Relaxed structures from a DFT study of an O vacancy holding one H in amorphous In-Ga-Zn oxide (In:Ga:Zn = 1:3:2)

They can include metastable forms and reference structures, such as a clean host or a free molecule. Learned potentials proposed many of the starting structures, and made any amorphous part.

A periodic cell (Ga36HIn12O95Zn24, charge +1), relaxed in HSE06:
168
Lattice="12.7676 0 0 0 12.7676 0 0 0 12.7676" pbc="T T T"
Ga 2.467 5.753 0.082
O 11.468 0.418 0.171
O 3.622 4.274 0.284
O 8.663 6.04 0.27
Ga 8.876 4.078 0.458
Ga 7.194 7.115 0.451
In 12.403 4.366 0.635
O 10.391 7.989 0.671
O 5.697 6.128 0.758
Zn 9.704 0.575 0.885
O 4.41 9.022 0.889
O 0.5 8.339 1.028
Ga 11.663 9.242 1.035
O 6.225 0.983 1.072
O 8.918 2.263 1.129
H 8.892 9.471 1.14
Ga 12.637 1.386 1.182
Ga 2.323 9.069 1.261
O 6.658 3.79 1.387
Ga 8.535 10.926 1.384
Ga 5.537 12.146 1.487
O 1.443 5.07 1.629
O 2.561 7.226 1.585
Zn 2.516 12.252 1.71
Ga 7.278 2.171 1.921
O 11.791 5.949 1.88
Zn 5.977 9.273 1.933
Zn 4.413 7.023 1.979
O 2.691 2.398 2.115
O 11.919 2.842 2.081
In 9.778 6.578 2.146
Ga 0.64 6.807 2.193
O 7.455 7.831 2.164
O 0.782 0.301 2.317
O 6.776 11 2.296
O 9.371 4.511 2.367
O 2.076 10.455 2.386
O 9.381 12.15 2.419
Ga 2.749 4.149 2.566
Zn 6.124 5.053 2.657
O 11.654 10.091 2.687
O 4.224 12.286 2.716
O 4.207 5.197 3.104
Ga 10.605 3.467 3.232
O 5.193 8.233 3.411
In 0.602 11.247 3.577
Zn 1.907 1.511 3.659
O 7.128 1.893 3.75
O 0.261 7.576 3.889
Zn 11.336 8.53 3.948
Zn 10.319 11.367 3.861
O 9.821 7.276 4.098
Ga 6.91 7.715 4.056
O 10.163 1.931 4.239
O 1.849 4.562 4.202
O 6.811 5.862 4.312
Zn 7.102 11.206 4.363
Ga 3.945 11.976 4.543
O 11.416 4.415 4.636
O 2.15 12.497 4.561
Zn 5.464 1.74 4.702
O 7.658 9.316 4.677
Ga 8.531 1.34 4.779
Zn 3.337 5.732 4.757
O 11.916 12.183 4.771
O 2.908 7.576 4.924
O 3.646 2.193 5.009
Ga 4.358 8.637 5.007
O 8.662 12.222 5.03
Ga 0.385 3.998 5.069
O 0.672 2.135 5.18
O 10.689 9.881 5.223
O 5.681 12.446 5.196
Ga 1.234 8.145 5.322
O 3.7 10.277 5.253
Zn 10.039 5.747 5.373
O 0.946 10.002 5.522
In 11.599 1.256 5.637
O 8.694 4.404 5.883
Ga 6.95 4.875 5.899
O 5.753 7.911 5.92
In 9.14 8.828 6.038
O 5.812 3.363 6.151
Zn 2.251 1.111 6.371
Ga 3.9 3.362 6.466
Ga 2.335 10.933 6.545
O 8.431 1.578 6.633
O 3.408 5.149 6.62
In 11.954 10.968 6.569
O 3.522 12.374 6.703
O 0.489 4.592 6.848
O 9.826 7.108 6.848
Ga 8.825 12.258 6.906
O 1.014 7.378 6.979
Ga 5.304 12.302 7.237
O 10.628 12.599 7.217
O 0.937 12.201 7.322
O 11.281 2.372 7.351
Zn 9.351 3.329 7.353
Ga 1.835 5.768 7.412
O 6.536 5.704 7.549
O 8.902 10.316 7.542
Zn 6.782 2.13 7.551
Ga 5.853 7.408 7.639
O 2.872 2.481 7.697
O 7.182 12.142 7.683
O 5.304 10.505 7.919
Ga 12.101 3.857 8.037
O 2.404 9.882 8.088
O 5.322 1.155 8.188
O 11.899 9.745 8.177
O 10.454 4.653 8.396
Zn 0.766 8.751 8.392
Ga 7.143 10.377 8.391
O 4.312 7.626 8.607
O 7.029 8.478 8.615
O 7.667 3.354 8.832
In 10.062 6.677 8.823
Ga 4.044 9.458 8.773
Zn 10.904 0.989 8.862
Zn 10.26 10.046 9.115
Ga 1.282 12.296 9.125
O 1.901 5.755 9.218
Ga 6.945 5.018 9.271
In 3.843 1.796 9.473
O 3.003 12.603 9.698
O 12.604 3.71 9.784
Zn 3.784 6.091 9.839
O 12.739 0.783 9.878
O 8.209 6.207 9.872
O 9.639 8.439 9.964
O 10.191 11.874 10.044
O 10.02 2.228 10.089
O 5.399 5.016 10.243
Ga 7.877 8.031 10.221
O 0.768 8.121 10.24
O 7.513 10.623 10.214
Ga 8.253 2.474 10.416
O 11.421 6.24 10.39
Ga 0.55 6.275 10.406
O 0.774 11.116 10.436
Zn 10.762 4.054 10.452
O 7.523 0.804 10.588
O 4.384 9.849 10.558
Ga 0.637 2.365 10.687
O 2.403 2.59 10.676
Ga 8.515 12.042 10.828
In 11.846 12.046 11.325
O 4.873 2.219 11.447
Ga 0.683 9.493 11.394
Zn 6.151 10.144 11.516
In 3.31 11.511 11.457
O 3.313 6.757 11.575
O 7.718 3.68 11.694
O 6.958 8.325 11.805
Zn 6.104 0.824 11.894
Zn 3.944 8.454 11.87
O 0.828 5.492 12.001
Zn 10.443 6.641 12.043
In 5.61 4.225 12.242
O 11.934 10.149 12.225
O 10.562 4.408 12.344
O 2.276 9.799 12.278
O 5.33 11.679 12.422
O 0.581 2.488 12.582
O 8.572 12.001 12.64
In 2.981 2.29 12.697
O 2.727 0.211 12.751

A periodic cell (Ga36HIn12O95Zn24, charge +1), relaxed in r2SCAN:
168
Lattice="12.7676 0 0 0 12.7676 0 0 0 12.7676" pbc="T T T"
In 2.923 2.358 0.001
Ga 2.474 5.855 0.051
O 8.88 6.168 0.217
Ga 7.296 7.084 0.347
O 11.319 0.302 0.364
O 3.564 4.382 0.357
Ga 9.052 3.855 0.488
In 12.465 4.315 0.595
O 5.85 6.091 0.817
O 4.408 9.013 0.843
Zn 9.431 0.211 1.033
O 0.427 8.544 1.021
O 6.728 0.615 1.13
Ga 11.597 9.505 1.122
Ga 8.495 10.222 1.133
Ga 12.54 1.354 1.227
O 11.635 6.308 1.225
Ga 2.355 9.175 1.224
O 9.008 2.093 1.316
O 9.87 8.842 1.318
O 2.522 7.295 1.446
O 6.351 3.561 1.506
Ga 5.446 12.219 1.641
Zn 2.461 12.358 1.649
O 1.264 5.202 1.7
Zn 6.041 9.528 1.786
Zn 4.439 7.121 1.868
Ga 7.288 2.106 2.007
Ga 0.564 6.954 2.034
O 2.517 2.569 2.116
O 11.916 2.88 2.094
In 9.773 6.565 2.198
O 9.402 4.464 2.295
O 7.707 7.448 2.319
O 0.785 0.368 2.389
H 8.132 8.322 2.38
O 2.266 10.554 2.405
O 8.986 11.527 2.468
O 4.078 0.157 2.636
Ga 2.656 4.304 2.593
Zn 6.029 4.972 2.696
O 11.82 10.283 2.78
O 4.137 5.368 3.048
O 5.816 11.071 3.064
Ga 10.559 3.364 3.249
O 5.328 8.269 3.276
In 0.733 11.337 3.647
Zn 2.014 1.556 3.691
O 7.109 1.986 3.842
O 0.222 7.581 3.776
Zn 10.367 11.356 3.815
Zn 11.341 8.606 3.919
Zn 7.545 11.052 3.942
O 10.001 7.193 4.134
Ga 6.801 7.616 4.246
O 10.131 1.87 4.268
O 1.834 4.713 4.256
Ga 4.179 11.99 4.292
O 6.736 5.758 4.361
O 11.409 4.411 4.566
O 7.787 9.147 4.613
O 2.916 7.739 4.67
O 2.308 12.519 4.667
Zn 5.4 1.861 4.775
Zn 3.36 5.882 4.75
Ga 4.373 8.8 4.808
O 11.904 12.203 4.756
Ga 8.472 1.369 4.881
O 3.571 2.414 4.997
Ga 0.384 4.014 5.049
O 8.637 12.251 5.043
O 0.691 2.164 5.184
Ga 1.239 8.189 5.202
O 10.666 9.882 5.215
O 3.811 10.431 5.259
O 5.483 0.008 5.398
Zn 10.088 5.701 5.425
O 0.982 10.04 5.464
In 11.632 1.239 5.678
O 5.645 7.906 5.841
O 8.716 4.367 5.92
Ga 6.963 4.816 5.956
In 9.184 8.787 6.109
Zn 2.374 1.2 6.349
O 5.798 3.358 6.263
Ga 3.884 3.51 6.492
Ga 2.359 11.065 6.481
O 3.446 5.31 6.607
In 11.937 10.953 6.561
O 8.414 1.608 6.723
O 0.461 4.646 6.828
O 9.818 7.032 6.886
O 1.059 7.437 6.872
Ga 8.783 12.226 6.92
O 3.369 12.472 7.117
O 10.594 12.586 7.205
O 0.796 12.19 7.309
Ga 5.22 12.383 7.274
O 11.287 2.371 7.376
Zn 9.354 3.299 7.419
Ga 1.82 5.829 7.362
O 8.864 10.323 7.546
Zn 6.761 2.087 7.65
O 6.507 5.725 7.557
Ga 5.797 7.435 7.59
O 2.878 2.613 7.722
O 7.157 12.193 7.749
O 5.273 10.527 7.873
Ga 12.132 3.854 8.035
O 2.369 9.933 8.039
O 11.822 9.585 8.074
Zn 0.781 8.78 8.346
O 5.349 1.146 8.416
O 10.46 4.632 8.443
Ga 7.083 10.407 8.389
O 7.032 8.481 8.517
O 4.291 7.669 8.606
Zn 10.871 0.928 8.85
Ga 4.003 9.52 8.751
O 7.641 3.338 8.944
In 10.079 6.678 8.881
Zn 10.279 10.056 9.093
Ga 1.219 12.271 9.093
O 1.92 5.781 9.169
Ga 6.921 5.03 9.279
In 3.774 1.836 9.5
O 12.635 3.72 9.786
Zn 3.807 6.092 9.801
O 2.863 12.692 9.792
O 12.692 0.796 9.904
O 8.191 6.207 9.884
O 9.618 8.471 9.942
O 10.173 11.879 9.971
O 9.989 2.16 10.085
O 0.793 8.136 10.214
Ga 7.85 8.056 10.151
O 7.421 10.576 10.241
O 5.386 4.977 10.282
Zn 10.759 3.946 10.385
O 11.469 6.244 10.422
Ga 0.592 6.286 10.373
O 0.601 11.088 10.359
Ga 8.24 2.421 10.503
O 4.387 9.933 10.543
Ga 0.655 2.344 10.681
O 2.411 2.725 10.728
O 7.588 0.733 10.84
Ga 8.529 11.918 10.849
Ga 0.604 9.512 11.373
In 11.751 12.094 11.375
O 3.357 6.795 11.52
In 3.285 11.57 11.475
O 4.866 2.21 11.663
O 6.917 8.264 11.738
Zn 6.13 10.142 11.669
Zn 3.902 8.521 11.784
O 7.773 3.599 11.873
Zn 6.073 0.788 12.025
O 0.879 5.474 11.964
Zn 10.626 6.346 12.131
O 2.226 9.856 12.235
O 11.826 10.143 12.189
In 5.59 4.202 12.318
O 10.624 4.207 12.299
O 5.226 11.708 12.549
O 0.503 2.426 12.577
O 8.945 11.492 12.58
O 2.547 0.286 12.69

A periodic cell (Ga36HIn12O95Zn24, charge +1), relaxed in HSE06:
168
Lattice="12.7676 0 0 0 12.7676 0 0 0 12.7676" pbc="T T T"
Ga 2.463 5.855 0.044
O 8.888 6.188 0.218
O 11.329 0.313 0.349
O 3.557 4.387 0.344
Ga 7.303 7.092 0.351
Ga 9.066 3.839 0.485
In 12.468 4.316 0.588
O 5.853 6.106 0.812
O 4.389 9.015 0.859
Zn 9.445 0.21 1.036
O 0.424 8.543 1.022
O 6.71 0.633 1.149
Ga 11.604 9.51 1.135
Ga 8.51 10.222 1.125
Ga 12.547 1.36 1.216
O 11.639 6.303 1.223
Ga 2.342 9.178 1.226
O 9.001 2.089 1.318
O 9.882 8.851 1.323
O 2.511 7.296 1.438
O 6.369 3.581 1.508
O 1.262 5.205 1.683
Ga 5.454 12.216 1.652
Zn 2.457 12.369 1.657
Zn 6.031 9.52 1.801
Zn 4.43 7.125 1.869
Ga 7.285 2.119 2.012
Ga 0.563 6.954 2.031
O 2.531 2.568 2.098
O 11.912 2.883 2.075
In 9.777 6.553 2.186
O 9.416 4.459 2.281
O 7.715 7.448 2.32
O 0.777 0.373 2.385
H 8.15 8.312 2.382
O 2.238 10.558 2.397
O 9.005 11.518 2.466
O 4.08 0.131 2.644
Ga 2.654 4.304 2.569
Zn 6.022 4.99 2.695
O 11.837 10.284 2.789
O 4.126 5.365 3.038
O 5.835 11.068 3.061
Ga 10.569 3.366 3.243
O 5.327 8.261 3.292
Zn 2.001 1.572 3.683
In 0.738 11.347 3.655
O 7.111 1.992 3.845
O 0.239 7.588 3.772
Zn 10.384 11.346 3.814
Zn 11.347 8.599 3.921
Zn 7.566 11.036 3.93
O 10.02 7.176 4.108
O 1.818 4.699 4.228
O 10.127 1.881 4.271
Ga 6.801 7.619 4.255
Ga 4.162 11.997 4.306
O 6.727 5.766 4.376
O 11.407 4.408 4.562
O 7.808 9.129 4.622
Zn 3.326 5.876 4.735
O 2.922 7.74 4.699
O 2.301 12.535 4.662
Zn 5.401 1.863 4.781
Ga 4.376 8.8 4.821
O 11.913 12.209 4.764
Ga 8.471 1.372 4.88
O 3.568 2.414 4.997
Ga 0.379 4.015 5.044
O 8.634 12.259 5.038
O 0.668 2.168 5.168
Ga 1.243 8.196 5.205
O 10.677 9.88 5.219
O 3.801 10.43 5.253
O 5.464 0.014 5.404
Zn 10.08 5.707 5.422
O 0.989 10.044 5.465
In 11.622 1.245 5.665
O 8.702 4.387 5.941
O 5.657 7.928 5.853
Ga 6.95 4.822 5.968
In 9.199 8.801 6.116
Zn 2.388 1.178 6.331
O 5.785 3.365 6.269
Ga 3.871 3.505 6.488
Ga 2.359 11.044 6.505
O 3.414 5.294 6.593
In 11.941 10.965 6.558
O 8.403 1.611 6.718
O 0.459 4.638 6.824
O 9.827 7.051 6.885
O 1.046 7.434 6.867
Ga 8.78 12.227 6.909
O 3.372 12.452 7.118
O 10.588 12.587 7.197
O 0.804 12.166 7.326
Ga 5.221 12.372 7.274
O 11.289 2.365 7.363
Zn 9.353 3.297 7.418
Ga 1.804 5.83 7.361
O 8.86 10.326 7.539
O 6.49 5.729 7.566
Ga 5.806 7.446 7.597
Zn 6.748 2.092 7.656
O 2.882 2.587 7.71
O 7.157 12.187 7.733
O 5.277 10.526 7.889
Ga 12.131 3.843 8.027
O 2.38 9.908 8.046
O 11.821 9.604 8.059
Zn 0.769 8.78 8.347
O 5.345 1.13 8.422
O 10.472 4.633 8.428
Ga 7.088 10.412 8.392
O 7.033 8.489 8.528
O 4.307 7.675 8.616
Zn 10.878 0.929 8.847
Ga 4.012 9.519 8.767
In 10.075 6.666 8.87
O 7.618 3.34 8.952
Zn 10.277 10.054 9.085
Ga 1.205 12.255 9.11
O 1.908 5.794 9.165
Ga 6.91 5.032 9.285
In 3.748 1.788 9.47
O 12.638 3.689 9.77
Zn 3.805 6.103 9.809
O 2.854 12.655 9.804
O 12.692 0.785 9.915
O 8.194 6.203 9.863
O 9.62 8.459 9.92
O 10.173 11.88 9.98
O 9.973 2.177 10.055
Ga 7.859 8.043 10.147
O 0.765 8.144 10.223
O 7.43 10.596 10.235
O 5.396 4.998 10.309
Zn 10.772 3.944 10.379
O 11.465 6.234 10.407
Ga 0.587 6.298 10.375
O 0.565 11.079 10.357
Ga 8.235 2.429 10.502
O 4.39 9.932 10.558
Ga 0.658 2.333 10.682
O 2.42 2.676 10.718
O 7.593 0.744 10.851
Ga 8.531 11.932 10.852
Ga 0.601 9.519 11.382
In 11.739 12.083 11.378
O 3.329 6.808 11.517
In 3.306 11.567 11.496
O 4.876 2.226 11.693
O 6.938 8.264 11.734
Zn 6.147 10.148 11.658
Zn 3.896 8.524 11.803
O 7.786 3.601 11.878
Zn 6.08 0.8 12.043
O 0.87 5.473 11.956
Zn 10.634 6.34 12.128
O 2.22 9.868 12.238
O 11.835 10.153 12.21
In 5.591 4.206 12.329
O 10.631 4.206 12.297
O 0.508 2.432 12.572
O 8.945 11.502 12.578
O 5.237 11.706 12.561
O 2.58 0.288 12.695
In 2.944 2.356 12.757

A periodic cell (Ga36HIn12O95Zn24, charge +1), relaxed in r2SCAN:
168
Lattice="12.7676 0 0 0 12.7676 0 0 0 12.7676" pbc="T T T"
Ga 2.451 5.859 0.033
O 8.845 6.123 0.178
O 11.29 0.312 0.354
O 3.521 4.375 0.353
Ga 7.259 7.061 0.416
Ga 9.028 3.938 0.487
In 12.439 4.331 0.601
O 5.756 6.069 0.717
O 4.41 9.02 0.826
O 0.418 8.557 0.939
Zn 9.46 0.215 1.133
O 6.801 0.571 1.13
Ga 11.623 9.529 1.141
Ga 12.526 1.369 1.226
Ga 2.388 9.186 1.213
O 9.019 2.115 1.305
O 11.586 6.334 1.253
O 9.908 8.837 1.301
O 2.505 7.309 1.431
Ga 8.437 10.035 1.362
O 6.344 3.563 1.498
Ga 5.472 12.21 1.637
Zn 2.467 12.375 1.648
O 1.245 5.219 1.687
Zn 6.036 9.49 1.819
Zn 4.423 7.1 1.869
Ga 7.297 2.115 1.987
Ga 0.535 6.972 2
O 2.5 2.569 2.107
O 11.912 2.892 2.097
In 9.658 6.673 2.199
O 9.395 4.509 2.298
O 7.634 7.362 2.256
O 0.774 0.37 2.373
O 2.259 10.562 2.388
O 9.02 11.523 2.441
O 4.099 0.166 2.613
Ga 2.661 4.315 2.555
Zn 6.078 5.021 2.662
O 11.83 10.286 2.797
O 4.149 5.362 3.025
O 5.8 11.078 3.081
Ga 10.544 3.402 3.237
O 5.308 8.265 3.265
In 0.744 11.35 3.647
Zn 2.028 1.567 3.692
O 0.258 7.623 3.746
O 7.107 1.97 3.824
Zn 10.363 11.349 3.844
Zn 11.361 8.598 3.947
Ga 6.916 7.633 4.034
Zn 7.495 11.084 4.007
O 10.129 1.886 4.245
O 1.846 4.713 4.231
O 9.987 7.222 4.168
Ga 4.204 11.976 4.273
O 6.73 5.78 4.352
O 11.41 4.417 4.57
O 7.8 9.196 4.569
O 2.332 12.521 4.645
Zn 3.382 5.871 4.731
O 2.96 7.734 4.717
Zn 5.405 1.86 4.767
Ga 4.441 8.778 4.848
O 11.91 12.214 4.756
Ga 8.475 1.391 4.875
O 3.578 2.406 4.999
Ga 0.394 4.026 5.027
O 8.654 12.263 5.033
O 0.7 2.172 5.173
Ga 1.276 8.205 5.189
O 10.681 9.887 5.23
O 3.828 10.419 5.248
O 5.507 -0.001 5.394
Zn 10.085 5.707 5.427
O 1 10.052 5.458
In 11.633 1.263 5.649
O 5.749 7.937 5.835
O 8.709 4.376 5.911
Ga 6.956 4.85 5.937
In 9.167 8.772 6.063
Zn 2.383 1.197 6.347
O 5.802 3.37 6.252
Ga 3.888 3.515 6.487
Ga 2.39 11.059 6.463
O 3.44 5.311 6.598
In 11.955 10.968 6.563
O 8.415 1.613 6.716
O 0.466 4.661 6.806
O 9.818 7.045 6.896
O 1.054 7.461 6.861
Ga 8.792 12.225 6.916
O 3.387 12.472 7.108
O 10.598 12.594 7.204
Ga 1.817 5.851 7.344
O 0.819 12.205 7.295
Ga 5.237 12.387 7.275
O 11.288 2.389 7.351
Zn 9.344 3.315 7.41
O 8.865 10.306 7.533
Zn 6.758 2.114 7.632
O 6.509 5.726 7.557
Ga 5.816 7.445 7.572
O 2.893 2.609 7.721
O 7.181 12.191 7.767
O 5.283 10.532 7.868
Ga 12.126 3.879 8.009
O 11.852 9.628 8.096
O 2.374 9.961 8.056
O 5.373 1.147 8.423
O 10.455 4.641 8.433
Zn 0.795 8.786 8.354
Ga 7.09 10.39 8.385
O 4.29 7.671 8.577
O 7.013 8.481 8.572
Ga 4.016 9.518 8.745
Zn 10.891 0.964 8.814
In 10.058 6.685 8.888
O 7.647 3.333 8.951
Zn 10.278 10.036 9.074
Ga 1.273 12.252 9.067
O 1.894 5.821 9.154
Ga 6.906 5.023 9.273
In 3.793 1.846 9.498
O 12.637 3.741 9.757
Zn 3.796 6.097 9.774
O 2.898 12.696 9.787
O 12.73 0.824 9.864
O 8.179 6.194 9.886
O 9.601 8.482 9.969
O 10.209 11.874 9.992
O 10.009 2.164 10.076
Ga 7.839 8.028 10.193
O 0.738 8.167 10.233
O 7.403 10.615 10.243
O 5.356 4.954 10.251
Zn 10.769 3.97 10.379
O 11.444 6.245 10.428
Ga 0.569 6.311 10.371
O 0.644 11.114 10.383
Ga 8.267 2.444 10.517
O 4.393 9.924 10.541
Ga 0.668 2.384 10.658
O 2.425 2.742 10.721
Ga 8.533 11.947 10.755
O 7.645 0.749 10.932
In 11.852 12.207 11.335
Ga 0.572 9.531 11.412
O 3.312 6.799 11.488
In 3.291 11.565 11.472
O 4.862 2.203 11.67
Zn 6.125 10.124 11.674
O 6.939 8.278 11.788
Zn 3.902 8.505 11.774
O 7.759 3.606 11.87
Zn 6.07 0.797 12.046
O 0.849 5.481 11.955
Zn 10.616 6.349 12.154
O 2.22 9.866 12.23
O 11.768 10.237 12.203
In 5.564 4.208 12.306
O 10.621 4.206 12.292
H 9.864 10.778 12.3
O 9.049 11.283 12.508
O 5.241 11.71 12.545
O 0.482 2.425 12.557
O 2.529 0.281 12.675
In 2.905 2.351 12.764

A periodic cell (Ga36HIn12O95Zn24, charge +1), relaxed in HSE06:
168
Lattice="12.7676 0 0 0 12.7676 0 0 0 12.7676" pbc="T T T"
Ga 2.44 5.858 0.025
O 8.85 6.129 0.18
O 11.304 0.321 0.34
O 3.514 4.379 0.338
Ga 7.265 7.06 0.418
Ga 9.037 3.932 0.485
In 12.441 4.332 0.595
O 5.755 6.083 0.707
O 4.39 9.022 0.841
O 0.412 8.559 0.938
Zn 9.476 0.22 1.132
O 6.777 0.596 1.147
Ga 11.626 9.536 1.149
Ga 12.535 1.376 1.216
Ga 2.371 9.189 1.214
O 9.012 2.113 1.306
O 11.589 6.332 1.251
O 9.919 8.84 1.31
O 2.491 7.311 1.422
Ga 8.448 10.031 1.358
O 6.369 3.588 1.497
Ga 5.476 12.213 1.647
O 1.242 5.221 1.672
Zn 2.462 12.383 1.656
Zn 6.019 9.485 1.835
Zn 4.41 7.105 1.866
Ga 7.297 2.131 1.994
Ga 0.532 6.973 1.994
O 2.516 2.57 2.091
O 11.908 2.895 2.079
In 9.661 6.664 2.193
O 9.41 4.506 2.288
O 7.638 7.341 2.26
O 0.768 0.376 2.371
O 2.23 10.566 2.381
O 9.036 11.517 2.436
Ga 2.657 4.316 2.534
O 4.098 0.142 2.624
Zn 6.071 5.039 2.662
O 11.843 10.291 2.802
O 4.137 5.362 3.013
O 5.818 11.079 3.078
Ga 10.554 3.405 3.232
O 5.309 8.255 3.279
Zn 2.018 1.582 3.685
O 0.272 7.631 3.74
In 0.748 11.36 3.655
O 7.11 1.977 3.827
Zn 10.379 11.343 3.843
Zn 11.367 8.594 3.947
Ga 6.921 7.63 4.035
Zn 7.517 11.065 3.994
O 10.004 7.212 4.148
O 10.125 1.897 4.248
O 1.831 4.701 4.206
Ga 4.192 11.979 4.286
O 6.719 5.786 4.368
O 11.409 4.415 4.566
O 7.817 9.177 4.577
O 2.327 12.533 4.643
Zn 3.35 5.868 4.716
O 2.964 7.736 4.738
Zn 5.407 1.863 4.775
O 11.919 12.221 4.764
Ga 8.475 1.393 4.875
Ga 4.446 8.775 4.86
O 3.574 2.407 5.002
Ga 0.389 4.027 5.023
O 8.651 12.269 5.028
O 0.679 2.178 5.156
Ga 1.28 8.211 5.189
O 10.691 9.887 5.233
O 3.821 10.415 5.242
O 5.488 0.005 5.401
Zn 10.08 5.714 5.426
O 1.006 10.056 5.458
In 11.627 1.27 5.635
O 5.755 7.956 5.85
O 8.696 4.397 5.931
Ga 6.945 4.856 5.949
In 9.184 8.782 6.066
Zn 2.404 1.175 6.33
O 5.79 3.376 6.26
Ga 3.877 3.511 6.485
Ga 2.391 11.038 6.483
O 3.409 5.295 6.586
In 11.959 10.979 6.559
O 8.405 1.616 6.71
O 0.463 4.654 6.804
O 9.828 7.064 6.897
O 1.044 7.458 6.853
Ga 8.791 12.223 6.905
O 3.39 12.451 7.111
O 10.593 12.593 7.197
O 11.291 2.383 7.338
Ga 1.802 5.852 7.344
O 0.827 12.18 7.312
Ga 5.239 12.375 7.276
Zn 9.342 3.315 7.409
O 8.862 10.306 7.524
Zn 6.748 2.117 7.639
O 6.493 5.729 7.566
Ga 5.823 7.454 7.58
O 2.901 2.584 7.712
O 7.182 12.183 7.75
O 5.288 10.53 7.884
Ga 12.126 3.868 8.002
O 11.854 9.646 8.082
O 2.387 9.936 8.059
O 5.37 1.13 8.429
O 10.466 4.641 8.42
Zn 0.785 8.787 8.353
Ga 7.097 10.392 8.387
O 4.306 7.676 8.589
O 7.014 8.487 8.585
Zn 10.899 0.967 8.808
Ga 4.025 9.517 8.76
In 10.054 6.673 8.879
O 7.626 3.335 8.959
Zn 10.278 10.033 9.065
Ga 1.261 12.237 9.083
O 1.88 5.834 9.151
Ga 6.897 5.026 9.279
In 3.772 1.801 9.474
O 12.64 3.709 9.744
Zn 3.793 6.107 9.783
O 2.89 12.662 9.8
O 12.729 0.812 9.877
O 8.182 6.193 9.869
O 9.605 8.469 9.947
O 9.994 2.178 10.049
O 10.208 11.874 9.998
Ga 7.849 8.019 10.192
O 0.712 8.175 10.241
O 7.413 10.632 10.237
O 5.365 4.976 10.276
Zn 10.782 3.966 10.374
O 11.44 6.237 10.414
Ga 0.564 6.323 10.373
O 0.614 11.107 10.385
Ga 8.262 2.45 10.516
O 4.394 9.922 10.557
Ga 0.673 2.372 10.661
O 2.434 2.694 10.712
Ga 8.538 11.957 10.759
O 7.652 0.755 10.94
In 11.84 12.198 11.335
Ga 0.565 9.537 11.42
O 3.285 6.811 11.485
In 3.309 11.561 11.493
O 4.872 2.219 11.695
Zn 6.14 10.128 11.661
O 6.963 8.28 11.79
Zn 3.891 8.508 11.792
O 7.77 3.607 11.873
O 0.839 5.481 11.948
Zn 6.078 0.808 12.059
Zn 10.622 6.343 12.153
O 2.212 9.879 12.232
O 11.767 10.244 12.217
In 5.566 4.215 12.314
O 10.628 4.206 12.291
H 9.872 10.788 12.302
O 9.059 11.29 12.505
O 0.488 2.431 12.553
O 5.252 11.709 12.557
O 2.566 0.283 12.682
In 2.927 2.35 12.754
